Relaxed crystal structures

LaTaSi3 (P63/mmc), relaxed in r2SCAN:
{"group": "P6_3/mmc", "cell": {"a": 6.206, "c": 5.812}, "sites": [["La", "2c", "1/3", "2/3", 0.25], ["Ta", "2a", 0, 0, 0], ["Si", "6h", 0.7962, 0.5924, 0.25]]}
